Relaxed point defects in In10Sn6S21 (P1)

Each is one defect in a periodic cell, named by the atoms that it adds and removes. Nearby atoms may have rearranged, and its site needn't be the most stable one. Unless it was free, the lattice is the bulk crystal's, which may come from another functional.

One interstitial Sn atom (In60S126Sn37, charge +3, atomic moments summing to 0.7 μB), relaxed in r2SCAN:
223
Lattice="11.6643 -0.0138 -0.0087 0.1154 15.8142 0.0365 0.2044 2.7185 27.876" pbc="T T T"
S 2.015 13.982 0.225
S 5.905 13.969 0.222
S 9.791 13.961 0.228
S 5.869 9.839 0.514
S 9.8 9.828 0.516
S 2.022 9.972 0.85
Sn 7.865 11.627 0.988
Sn 4.043 11.719 1.089
Sn 11.685 11.697 1.066
S 7.83 6.796 1.623
S 0.162 6.86 1.634
S 3.811 6.858 1.627
S 5.841 3.677 2.348
S 1.982 3.661 2.368
S 9.797 3.669 2.357
In 5.917 8.309 2.547
S 3.906 0.297 2.579
S 7.789 0.319 2.584
S 11.665 0.289 2.568
In 9.737 8.31 2.554
In 2.011 8.443 2.92
In 3.91 4.965 3.448
In 7.82 4.973 3.379
In 0.074 4.965 3.47
In 1.957 1.551 3.625
In 5.844 1.591 3.651
In 9.736 1.58 3.651
S 5.935 12.908 3.725
S 9.817 12.901 3.735
S 2.044 12.894 3.763
S 7.82 9.595 3.91
S 4.042 9.624 3.986
S 11.638 9.61 3.965
S 5.814 6.548 4.644
S 9.856 6.544 4.637
S 1.996 6.532 4.746
In 4.013 14.412 4.736
In 7.89 14.419 4.73
In 11.778 14.406 4.723
S 7.833 3.511 5.478
S 0.064 3.509 5.587
S 3.934 3.502 5.563
In 5.944 11.392 5.691
In 9.83 11.403 5.715
S 2.083 15.954 5.689
S 5.965 15.966 5.696
S 9.856 15.953 5.694
In 2.057 11.444 5.777
In 11.683 8.048 6.029
In 4.007 8.056 6.045
In 7.842 8.069 5.966
In 5.893 4.719 6.823
In 9.779 4.717 6.827
S 4.02 12.692 6.807
S 7.883 12.683 6.784
S 11.764 12.69 6.803
In 2.009 4.743 6.897
S 2.014 9.335 7.048
S 9.758 9.345 7.084
S 5.941 9.352 7.089
S 7.843 6.226 7.741
S 3.973 6.227 7.847
S 11.718 6.226 7.842
Sn 3.804 1.196 8.546
Sn 7.687 1.175 8.534
Sn 11.569 1.179 8.534
S 1.924 3.161 8.928
S 5.824 3.15 8.881
S 9.693 3.152 8.885
S 2.089 14.811 9.175
S 5.98 14.808 9.169
S 9.868 14.804 9.172
In 7.906 12.949 9.394
In 11.793 12.947 9.407
In 4.015 12.955 9.408
S 2.074 11.314 9.876
S 5.965 11.314 9.876
S 9.851 11.307 9.874
Sn 11.776 8.169 10.038
Sn 4.008 8.198 10.078
Sn 7.89 8.237 10.106
Sn 3.382 4.234 10.849
Sn 7.269 4.203 10.836
Sn 11.149 4.216 10.822
S 2.064 6.756 11.085
S 5.963 6.766 11.082
S 9.833 6.758 11.073
S 3.883 1.359 11.238
S 7.767 1.353 11.229
S 11.649 1.35 11.229
In 2.074 15.481 11.648
In 5.964 15.469 11.646
In 9.851 15.463 11.652
S 4.014 13.575 12.031
S 7.904 13.57 12.031
S 11.786 13.565 12.031
In 2.133 11.381 12.376
In 6.019 11.391 12.374
In 9.914 11.388 12.372
S 0.186 9.743 12.741
S 4.078 9.736 12.73
S 7.964 9.737 12.728
S 2.17 3.962 13.281
S 6.069 3.95 13.284
S 9.943 3.954 13.271
Sn 4.59 6.146 13.687
Sn 8.473 6.146 13.672
Sn 0.701 6.156 13.672
S 2.078 15.712 14.198
S 5.973 15.706 14.196
S 9.858 15.699 14.207
Sn 0.548 2.302 14.505
Sn 4.44 2.294 14.507
Sn 8.323 2.309 14.502
In 4.062 13.971 14.705
In 7.951 13.965 14.729
In 11.836 13.959 14.721
S 2.109 12.209 14.783
S 5.994 12.201 14.785
S 9.879 12.189 14.788
S 2.16 7.856 15.275
S 6.048 7.855 15.278
S 9.93 7.867 15.274
Sn 0.254 9.769 15.423
Sn 4.14 9.759 15.422
Sn 8.024 9.767 15.427
S 0.238 4.973 16.203
S 4.135 4.969 16.193
S 8.02 4.975 16.196
S 2.063 1.861 16.924
S 5.951 1.853 16.924
S 9.841 1.865 16.943
In 2.179 6.313 17.344
In 6.058 6.319 17.349
In 9.955 6.318 17.322
S 7.957 14.333 17.333
S 11.841 14.333 17.328
S 4.072 14.385 17.295
S 2.232 10.827 17.922
S 6.067 10.805 17.949
S 9.967 10.779 17.942
In 0.177 3.118 18.169
In 4.061 3.108 18.165
In 7.932 3.105 18.157
In 6.025 15.643 18.61
In 9.902 15.639 18.617
In 2.128 15.658 18.606
S 0.204 7.61 18.82
S 4.083 7.581 18.83
S 7.946 7.596 18.85
In 4.164 12.295 18.845
In 0.266 12.23 18.909
In 8.049 12.226 18.942
S 2.166 4.554 19.227
S 6.054 4.556 19.229
S 9.927 4.591 19.235
S 4.107 16.945 19.906
S 7.988 16.941 19.908
S 11.88 16.941 19.906
In 2.177 9.342 19.958
In 6.14 9.356 20.018
In 9.991 9.413 20.08
S 2.212 13.601 20.183
S 6.037 13.583 20.205
S 9.945 13.603 20.223
Sn 7.933 5.865 20.946
Sn 11.792 5.885 20.921
Sn 4.018 5.886 20.997
S 4.151 10.618 21.111
S 0.306 10.707 21.06
S 8.037 10.695 21.09
S 9.93 7.595 21.889
S 2.18 7.655 21.894
S 5.978 7.658 21.956
S 6.042 3.346 22.396
S 2.144 3.371 22.406
S 9.919 3.358 22.388
Sn 0.836 13.382 22.426
Sn 4.726 13.397 22.517
Sn 8.631 13.384 22.54
In 8.094 17.445 22.497
In 0.325 17.463 22.504
In 4.201 17.451 22.499
S 2.206 15.69 23.055
S 6.093 15.678 23.071
S 9.974 15.681 23.065
Sn 3.963 9.066 23.301
Sn 11.555 8.487 23.881
Sn 7.699 8.521 23.961
S 2.259 11.807 24.038
S 6.108 11.731 24.133
S 10.006 11.685 24.128
S 4.12 5.843 24.52
S 11.852 5.833 24.591
S 7.976 5.869 24.619
In 2.213 4.21 24.776
In 6.035 4.194 24.769
In 9.913 4.161 24.773
S 4.154 17.834 25.223
S 11.921 17.839 25.208
S 8.047 17.869 25.22
In 2.223 16.016 25.612
In 6.122 15.984 25.627
In 9.989 15.997 25.624
Sn 0.307 11.804 25.744
Sn 4.286 11.784 25.892
S 2.129 8.202 26.058
S 6.126 8.524 26.091
S 9.974 8.485 26.066
Sn 8.144 11.634 26.103
S 8.068 14.319 26.108
S 0.297 14.348 26.157
S 4.158 14.35 26.168
Sn 4.25 6.813 26.966
Sn 11.766 6.76 27.138
Sn 8.002 7.033 27.148
S 2.121 4.338 27.304
S 6.018 4.307 27.311
S 9.91 4.297 27.309
Sn 2.155 10.165 27.643
In 8.065 18.448 27.903
In 11.961 18.439 27.881
In 4.175 18.458 27.889

One interstitial In atom (In61S126Sn36, charge +3), relaxed in r2SCAN:
223
Lattice="11.6643 -0.0138 -0.0087 0.1154 15.8142 0.0365 0.2044 2.7185 27.876" pbc="T T T"
S 1.992 14.01 0.213
S 5.915 14.003 0.196
S 9.795 14.006 0.19
S 9.745 9.777 0.461
S 1.997 9.811 0.58
S 5.864 9.813 0.595
Sn 7.819 11.596 0.985
Sn 11.71 11.586 0.965
Sn 3.935 11.536 1.195
S 0.062 6.772 1.683
S 7.788 6.77 1.68
S 3.925 6.863 1.761
S 2.006 3.669 2.414
S 5.826 3.664 2.404
S 9.749 3.659 2.392
In 9.76 8.231 2.52
S 3.892 0.289 2.585
S 7.789 0.299 2.582
S 11.651 0.3 2.582
In 5.946 8.347 2.673
In 1.909 8.35 2.666
In 7.805 4.966 3.459
In 11.698 4.961 3.459
In 5.846 1.55 3.645
In 1.941 1.551 3.646
In 3.922 4.89 3.597
In 9.72 1.577 3.678
S 2.026 12.894 3.72
S 5.929 12.889 3.714
S 9.811 12.896 3.725
S 3.916 9.632 3.918
S 7.857 9.578 3.945
S 11.643 9.566 3.919
S 2.054 6.527 4.732
S 5.796 6.521 4.726
In 3.995 14.387 4.719
In 7.885 14.389 4.722
In 11.769 14.386 4.719
S 9.761 6.522 4.765
S 7.804 3.508 5.56
S 11.718 3.511 5.567
S 3.932 3.454 5.694
In 2.066 11.399 5.696
In 5.943 11.383 5.682
In 9.83 11.4 5.704
S 2.07 15.937 5.691
S 5.958 15.932 5.688
S 9.847 15.937 5.702
In 3.937 8.046 5.998
In 7.862 8.057 6.03
In 11.68 8.05 6.007
S 4.003 12.668 6.784
S 7.876 12.667 6.785
S 11.781 12.664 6.783
In 1.989 4.755 6.913
In 5.887 4.752 6.911
In 9.763 4.753 6.851
S 1.99 9.34 7.047
S 5.89 9.335 7.051
S 9.781 9.363 7.098
S 7.826 6.24 7.849
S 11.724 6.241 7.844
S 3.945 6.251 7.886
Sn 3.783 1.184 8.546
Sn 7.67 1.171 8.527
Sn 11.553 1.154 8.511
S 5.817 3.145 8.937
S 9.698 3.134 8.882
S 1.906 3.151 8.941
S 2.089 14.801 9.172
S 5.969 14.796 9.171
S 9.864 14.792 9.162
In 4.007 12.935 9.391
In 7.89 12.932 9.39
In 11.788 12.927 9.388
S 2.069 11.298 9.869
S 5.954 11.292 9.868
S 9.841 11.296 9.872
Sn 3.999 8.159 10.022
Sn 7.902 8.23 10.134
Sn 11.776 8.174 10.068
Sn 11.184 4.136 10.825
Sn 3.401 4.188 10.842
Sn 7.319 4.155 10.85
S 2.062 6.748 11.095
S 5.948 6.758 11.104
S 9.839 6.759 11.105
S 3.874 1.339 11.249
S 7.764 1.336 11.231
S 11.644 1.33 11.224
In 9.848 15.439 11.644
In 5.959 15.446 11.652
In 2.074 15.45 11.653
S 4.009 13.549 12.03
S 11.786 13.549 12.022
S 7.895 13.552 12.022
In 2.141 11.368 12.373
In 6.016 11.373 12.371
In 9.92 11.37 12.37
S 0.196 9.728 12.732
S 4.083 9.722 12.742
S 7.97 9.722 12.719
S 2.167 3.937 13.264
S 6.068 3.95 13.265
S 9.956 3.909 13.271
Sn 4.674 6.206 13.55
Sn 8.545 6.145 13.631
Sn 0.758 6.176 13.614
S 2.078 15.699 14.201
S 5.966 15.697 14.2
S 9.856 15.69 14.19
Sn 0.53 2.313 14.497
Sn 4.416 2.332 14.484
Sn 8.317 2.279 14.503
In 4.058 13.965 14.722
In 7.943 13.963 14.72
In 11.837 13.956 14.724
S 2.102 12.192 14.789
S 5.992 12.189 14.786
S 9.877 12.188 14.78
S 6.062 7.844 15.251
S 9.948 7.84 15.267
S 2.168 7.854 15.262
Sn 8.046 9.748 15.42
Sn 0.263 9.766 15.424
Sn 4.154 9.757 15.42
S 4.136 4.919 16.209
S 8.031 4.948 16.2
S 0.249 4.962 16.204
S 9.844 1.83 16.902
S 2.064 1.851 16.927
S 5.96 1.851 16.912
In 2.197 6.301 17.31
In 6.063 6.303 17.315
In 9.956 6.305 17.343
S 4.069 14.324 17.331
S 7.969 14.321 17.327
S 11.847 14.319 17.33
S 6.119 10.774 17.941
S 9.983 10.776 17.947
S 2.183 10.772 17.956
In 0.148 3.101 18.13
In 4.045 3.094 18.129
In 7.951 3.089 18.129
In 2.126 15.645 18.62
In 6.028 15.648 18.582
In 9.912 15.628 18.618
S 4.058 7.567 18.792
S 7.954 7.574 18.833
S 11.794 7.573 18.852
In 0.267 12.229 18.938
In 4.162 12.197 18.872
In 8.075 12.214 18.917
S 9.929 4.534 19.235
S 2.121 4.577 19.242
S 6.064 4.557 19.228
S 4.109 16.958 19.908
S 8 16.952 19.905
S 11.871 16.951 19.909
In 2.233 9.404 20.089
In 6.127 9.388 20.059
In 10.026 9.358 20.05
S 2.174 13.617 20.213
S 6.098 13.61 20.171
S 9.964 13.599 20.223
Sn 4.011 5.844 20.878
Sn 7.878 5.801 20.885
Sn 11.842 5.809 20.904
S 0.286 10.688 21.112
S 4.19 10.711 21.06
S 8.081 10.666 21.104
S 2.16 7.592 21.9
S 6.044 7.599 21.9
S 9.911 7.649 22.009
Sn 4.691 13.481 22.329
S 2.131 3.424 22.374
S 6.042 3.43 22.374
S 9.911 3.444 22.424
Sn 8.623 13.348 22.543
Sn 0.799 13.467 22.486
In 0.289 17.521 22.492
In 4.2 17.519 22.483
In 8.086 17.505 22.481
S 6.077 15.755 23.042
S 2.175 15.759 23.063
S 9.966 15.751 23.074
Sn 7.954 8.565 23.624
Sn 4.017 8.407 23.796
Sn 11.71 8.558 23.765
S 2.179 11.771 24.03
S 6.089 11.884 23.971
S 9.979 11.726 24.132
S 4.081 5.827 24.579
S 7.945 5.985 24.636
S 0.247 5.981 24.656
In 2.096 4.154 24.784
In 6.09 4.176 24.773
In 9.93 4.328 24.784
S 4.143 17.911 25.196
S 8.021 17.943 25.204
S 11.94 17.959 25.206
Sn 4.164 12.08 25.465
In 6.138 16.043 25.599
In 9.982 15.983 25.626
In 2.17 16.072 25.616
S 9.976 8.596 26.013
Sn 0.261 11.683 25.987
Sn 8.122 11.659 25.994
S 8.032 14.35 26.105
S 11.938 14.35 26.096
S 5.927 8.444 26.167
S 2.303 8.489 26.173
S 4.142 14.431 26.201
Sn 4.102 6.534 27.158
Sn 8.066 7.107 27.153
Sn 11.833 7.107 27.182
In 4.153 9.948 27.22
S 5.998 4.349 27.31
S 2.148 4.354 27.326
S 9.895 4.379 27.315
In 4.172 18.431 27.905
In 8.078 18.473 27.895
In 11.931 18.479 27.899

One interstitial In atom (In61S126Sn36, charge +1), loosely relaxed in r2SCAN:
223
Lattice="11.6643 -0.0138 -0.0087 0.1154 15.8142 0.0365 0.2044 2.7185 27.876" pbc="T T T"
S 9.867 13.995 0.132
S 2.027 13.956 0.168
S 5.955 13.984 0.24
S 9.837 9.72 0.511
S 2.069 9.833 0.699
S 5.945 10.017 0.925
Sn 0.131 11.68 0.92
Sn 7.971 11.712 0.895
Sn 3.982 11.77 1.064
S 7.823 6.79 1.721
S 3.931 6.856 1.737
S 0.086 6.78 1.752
S 2.008 3.658 2.42
S 5.857 3.659 2.415
S 9.763 3.65 2.418
S 0.023 0.269 2.551
S 3.904 0.26 2.568
S 7.804 0.269 2.557
In 9.793 8.23 2.621
In 1.97 8.316 2.753
In 5.931 8.28 2.753
In 3.93 4.929 3.541
In 7.818 4.947 3.488
In 0.06 4.952 3.502
In 1.959 1.521 3.615
In 5.858 1.521 3.613
In 9.752 1.516 3.612
S 2.04 12.882 3.72
S 5.941 12.869 3.712
S 9.828 12.882 3.715
S 7.899 9.576 4.024
S 11.686 9.569 3.992
S 3.931 9.608 4.059
S 5.844 6.519 4.749
In 4.016 14.366 4.722
In 7.895 14.368 4.72
In 11.781 14.36 4.725
S 2.037 6.519 4.795
S 9.776 6.502 4.798
S 0.065 3.505 5.611
S 3.946 3.475 5.649
S 7.814 3.493 5.599
In 2.07 11.324 5.663
In 5.935 11.333 5.666
In 9.824 11.321 5.657
S 2.084 15.924 5.673
S 5.972 15.93 5.675
S 9.859 15.93 5.676
In 3.947 8.033 6.087
In 7.884 8.036 6.07
In 11.711 8.021 6.06
S 3.995 12.632 6.766
S 7.885 12.627 6.758
S 11.778 12.612 6.752
In 2.007 4.73 6.913
In 5.89 4.712 6.916
In 9.774 4.721 6.872
S 1.993 9.324 7.128
S 5.922 9.319 7.107
S 9.806 9.332 7.147
S 3.963 6.216 7.905
S 7.83 6.216 7.875
S 11.73 6.208 7.884
Sn 3.768 1.194 8.526
Sn 7.661 1.18 8.518
Sn 11.54 1.176 8.512
S 1.908 3.145 8.944
S 5.804 3.131 8.942
S 9.687 3.133 8.91
S 2.067 14.796 9.137
S 5.955 14.793 9.134
S 9.843 14.791 9.132
In 11.764 12.931 9.345
In 3.988 12.941 9.362
In 7.873 12.938 9.356
S 2.045 11.31 9.862
S 5.933 11.304 9.862
S 9.82 11.307 9.864
Sn 11.763 8.131 10.035
Sn 3.996 8.148 10.071
Sn 7.875 8.144 10.064
Sn 3.38 4.206 10.874
Sn 7.272 4.172 10.885
Sn 11.153 4.169 10.861
S 2.052 6.742 11.099
S 5.944 6.736 11.109
S 9.827 6.73 11.09
S 3.853 1.333 11.207
S 7.742 1.326 11.202
S 11.622 1.326 11.199
In 9.824 15.445 11.622
In 2.047 15.46 11.619
In 5.934 15.452 11.622
S 3.987 13.57 12
S 7.865 13.567 12.005
S 11.758 13.566 11.995
In 2.118 11.347 12.354
In 9.896 11.349 12.357
In 6.003 11.358 12.358
S 0.171 9.72 12.731
S 4.063 9.712 12.726
S 7.946 9.716 12.723
S 2.148 3.949 13.295
S 6.04 3.934 13.298
S 9.927 3.935 13.293
Sn 0.679 6.137 13.672
Sn 4.566 6.121 13.679
Sn 8.449 6.121 13.661
S 2.068 15.722 14.166
S 5.953 15.711 14.177
S 9.837 15.704 14.174
Sn 0.579 2.283 14.582
Sn 4.47 2.265 14.585
Sn 8.368 2.269 14.591
S 2.084 12.209 14.739
In 4.038 13.978 14.669
In 7.927 13.969 14.69
In 11.822 13.973 14.668
S 5.964 12.205 14.758
S 9.86 12.198 14.75
S 2.139 7.861 15.274
S 6.026 7.854 15.272
S 9.909 7.859 15.253
Sn 0.233 9.775 15.423
Sn 4.12 9.755 15.422
Sn 8.007 9.765 15.42
S 0.238 4.979 16.2
S 4.126 4.96 16.2
S 7.998 4.97 16.196
S 2.057 1.913 16.925
S 5.937 1.903 16.933
S 9.837 1.894 16.932
S 11.831 14.377 17.23
In 2.184 6.311 17.337
In 9.933 6.309 17.302
S 4.031 14.41 17.251
S 7.918 14.365 17.262
In 6.032 6.328 17.351
S 6.038 10.823 17.922
S 9.916 10.773 17.878
S 2.133 10.864 17.871
In 4.056 3.148 18.228
In 7.945 3.14 18.205
In 0.179 3.162 18.219
In 9.889 15.631 18.579
In 2.079 15.683 18.582
In 6.004 15.66 18.588
S 0.182 7.625 18.803
S 4.071 7.6 18.817
S 7.951 7.619 18.829
In 4.094 12.323 18.773
In 11.818 12.291 18.844
In 8.03 12.284 18.882
S 2.162 4.592 19.246
S 6.06 4.591 19.248
S 9.936 4.618 19.235
In 2.096 9.336 19.896
S 4.082 16.941 19.899
S 7.981 16.949 19.891
S 11.853 16.962 19.894
In 6.056 9.341 19.967
In 9.976 9.372 19.993
S 2.123 13.637 20.14
S 5.991 13.609 20.13
S 9.918 13.629 20.13
S 4.053 10.656 20.948
Sn 7.867 5.91 20.971
Sn 11.808 5.95 20.998
S 0.23 10.732 21.019
S 8.037 10.699 21.012
Sn 3.951 5.99 21.177
S 9.929 7.643 21.908
S 5.992 7.668 21.903
S 2.115 7.76 21.927
Sn 0.632 13.306 22.335
S 2.128 3.375 22.372
S 6.044 3.351 22.358
S 9.927 3.469 22.382
Sn 4.545 13.56 22.405
In 4.188 17.464 22.494
In 8.122 17.469 22.48
In 11.926 17.464 22.514
Sn 8.327 12.804 22.764
S 2.179 15.7 23.033
S 9.988 15.751 23.021
S 6.095 15.705 23.056
Sn 3.817 9.791 23.417
S 5.997 11.713 23.551
Sn 11.619 8.53 23.819
S 2.243 11.898 23.848
Sn 7.608 8.468 23.895
S 10.004 11.443 24.336
S 4.09 5.801 24.449
S 7.958 5.89 24.608
S 0.229 5.961 24.681
In 2.161 4.17 24.77
In 6.02 4.154 24.754
In 9.968 4.224 24.775
S 4.185 17.858 25.221
S 8.035 17.948 25.2
S 0.306 17.966 25.207
In 9.964 15.98 25.545
In 2.297 15.959 25.57
In 6.163 15.968 25.641
Sn 0.544 11.73 25.817
S 6.093 8.503 26.073
S 0.324 14.348 26.08
S 8.071 14.305 26.054
S 2.179 8.519 26.176
S 9.953 8.461 26.194
Sn 5.782 11.983 26.172
S 4.286 14.272 26.154
Sn 8.733 10.88 26.576
Sn 4.149 6.82 26.859
Sn 7.951 6.908 27.148
In 3.522 10.484 27.186
S 2.163 4.335 27.327
S 6.031 4.325 27.312
S 9.905 4.366 27.318
Sn 0.269 7.008 27.273
In 8.1 18.473 27.849
In 11.981 18.485 27.824
In 4.21 18.456 27.871

One interstitial In atom (In61S126Sn36, charge +2, atomic moments summing to 0.7 μB), relaxed in r2SCAN:
223
Lattice="11.6643 -0.0138 -0.0087 0.1154 15.8142 0.0365 0.2044 2.7185 27.876" pbc="T T T"
S 9.877 13.965 0.142
S 2.006 13.911 0.173
S 5.95 13.966 0.249
S 9.808 9.666 0.437
S 2.107 9.755 0.612
S 5.97 9.994 0.848
Sn 0.141 11.658 0.829
Sn 7.989 11.705 0.879
Sn 4.012 11.76 1.058
S 0.099 6.74 1.706
S 3.952 6.826 1.704
S 7.814 6.76 1.674
S 2.014 3.632 2.408
S 5.853 3.63 2.398
S 9.768 3.628 2.398
S 11.681 0.237 2.548
S 7.808 0.252 2.562
In 9.792 8.189 2.579
S 4.02 16.051 2.601
In 1.969 8.291 2.728
In 5.943 8.261 2.724
In 0.061 4.93 3.484
In 3.934 4.878 3.549
In 7.819 4.924 3.465
In 1.959 1.498 3.614
In 5.859 1.505 3.619
In 9.751 1.51 3.625
S 5.939 12.844 3.707
S 2.039 12.856 3.716
S 9.834 12.857 3.71
S 11.684 9.533 3.929
S 7.897 9.538 3.97
S 3.947 9.576 3.994
S 5.832 6.48 4.717
In 4.012 14.349 4.72
In 11.781 14.348 4.722
In 7.903 14.351 4.716
S 2.052 6.486 4.759
S 9.774 6.48 4.763
S 0.067 3.485 5.594
S 7.816 3.471 5.576
S 3.944 3.436 5.655
In 2.068 11.348 5.686
In 5.937 11.338 5.676
In 9.824 11.346 5.68
S 2.084 15.902 5.673
S 5.974 15.898 5.669
S 9.859 15.91 5.679
In 3.953 8.02 6.046
In 7.887 8.028 6.041
In 11.712 8.016 6.018
S 4.002 12.633 6.771
S 7.881 12.63 6.766
S 11.779 12.622 6.765
In 2.006 4.714 6.905
In 5.892 4.697 6.901
In 9.775 4.703 6.854
S 1.998 9.313 7.085
S 5.922 9.305 7.076
S 9.811 9.327 7.109
S 7.834 6.208 7.842
S 11.727 6.208 7.847
S 3.96 6.211 7.877
Sn 3.78 1.192 8.533
Sn 7.67 1.176 8.524
Sn 11.55 1.172 8.518
S 1.909 3.141 8.942
S 5.808 3.13 8.939
S 9.69 3.131 8.903
S 2.075 14.795 9.148
S 5.962 14.792 9.143
S 9.851 14.789 9.143
In 3.998 12.942 9.376
In 7.884 12.94 9.373
In 11.775 12.933 9.366
S 2.056 11.308 9.87
S 5.943 11.304 9.866
S 9.829 11.305 9.868
Sn 11.765 8.137 10.032
Sn 3.996 8.15 10.059
Sn 7.873 8.158 10.071
Sn 3.374 4.211 10.869
Sn 7.269 4.18 10.882
Sn 11.148 4.173 10.856
S 2.052 6.741 11.088
S 5.944 6.736 11.099
S 9.825 6.732 11.082
S 3.859 1.338 11.217
S 7.747 1.33 11.208
S 11.627 1.329 11.205
In 9.827 15.448 11.629
In 2.053 15.464 11.627
In 5.94 15.455 11.628
S 3.993 13.569 12.011
S 7.874 13.567 12.014
S 11.763 13.566 12.007
In 2.117 11.361 12.365
In 6.002 11.37 12.366
In 9.893 11.364 12.363
S 0.168 9.732 12.733
S 4.062 9.723 12.731
S 7.945 9.724 12.727
S 6.042 3.943 13.304
S 9.928 3.943 13.297
S 2.15 3.957 13.299
Sn 0.677 6.146 13.68
Sn 4.566 6.133 13.689
Sn 8.456 6.137 13.669
S 2.069 15.72 14.175
S 5.953 15.71 14.183
S 9.838 15.704 14.183
Sn 0.564 2.288 14.553
Sn 4.454 2.269 14.554
Sn 8.349 2.279 14.567
In 4.042 13.976 14.686
In 7.93 13.97 14.708
In 11.823 13.972 14.684
S 2.088 12.214 14.759
S 5.971 12.207 14.771
S 9.863 12.201 14.765
S 2.135 7.871 15.283
S 6.022 7.868 15.284
S 9.908 7.872 15.267
Sn 0.232 9.785 15.424
Sn 4.116 9.769 15.423
Sn 8.005 9.78 15.422
S 0.228 4.997 16.203
S 4.116 4.984 16.209
S 7.994 4.988 16.21
S 2.05 1.906 16.927
S 5.926 1.905 16.94
S 9.822 1.899 16.94
In 2.169 6.328 17.347
In 9.931 6.326 17.315
S 4.031 14.416 17.271
S 7.916 14.37 17.289
S 11.824 14.381 17.255
In 6.028 6.34 17.352
S 6.036 10.84 17.94
S 9.914 10.8 17.895
S 2.139 10.872 17.902
In 7.928 3.147 18.192
In 0.168 3.159 18.197
In 4.039 3.151 18.209
In 9.884 15.644 18.596
In 2.082 15.687 18.593
In 5.997 15.675 18.602
S 0.182 7.645 18.82
S 7.948 7.635 18.838
In 4.097 12.333 18.809
S 4.053 7.618 18.857
In 8.023 12.293 18.919
In 11.826 12.298 18.863
S 2.147 4.597 19.246
S 9.941 4.623 19.24
S 6.043 4.609 19.252
In 2.107 9.359 19.923
S 4.075 16.962 19.906
S 7.977 16.973 19.896
S 11.851 16.971 19.896
In 6.06 9.363 19.985
In 9.946 9.393 19.999
S 2.123 13.634 20.161
S 5.987 13.625 20.163
S 9.921 13.64 20.165
Sn 7.851 5.908 20.963
Sn 11.784 5.937 20.967
S 4.075 10.68 21.009
S 8.019 10.715 21.048
S 0.224 10.72 21.055
Sn 3.953 5.988 21.151
S 5.99 7.663 21.907
S 9.918 7.653 21.902
S 2.121 7.789 21.962
S 2.128 3.381 22.402
S 6.044 3.364 22.393
S 9.932 3.458 22.412
Sn 0.672 13.272 22.373
Sn 4.568 13.532 22.439
In 4.187 17.465 22.504
In 8.117 17.471 22.488
In 11.938 17.457 22.51
Sn 8.396 12.94 22.751
S 2.185 15.696 23.025
S 9.983 15.741 23.021
S 6.093 15.708 23.056
Sn 3.782 9.687 23.432
S 6.072 11.721 23.635
Sn 11.622 8.621 23.687
Sn 7.589 8.499 23.894
S 2.269 11.83 23.898
S 9.991 11.484 24.313
S 4.094 5.808 24.475
S 7.967 5.913 24.638
S 0.236 6.022 24.697
In 2.15 4.208 24.784
In 6.034 4.186 24.775
In 9.985 4.283 24.78
S 4.177 17.833 25.241
S 0.309 17.936 25.212
S 8.04 17.929 25.225
In 9.959 15.983 25.545
In 2.257 16.003 25.553
In 6.171 15.992 25.635
Sn 0.509 11.681 25.832
S 0.321 14.323 26.028
S 8.063 14.293 26.046
S 6.088 8.483 26.108
S 2.23 8.584 26.148
Sn 5.637 12.033 26.141
S 4.29 14.28 26.139
S 9.907 8.559 26.22
Sn 8.668 10.942 26.504
Sn 4.166 6.807 26.885
Sn 7.961 6.951 27.194
S 2.156 4.316 27.335
S 6.023 4.318 27.322
S 9.921 4.349 27.314
Sn 0.255 7.134 27.273
In 3.549 10.425 27.252
In 11.98 18.472 27.835
In 4.206 18.446 27.872
In 8.103 18.473 27.861
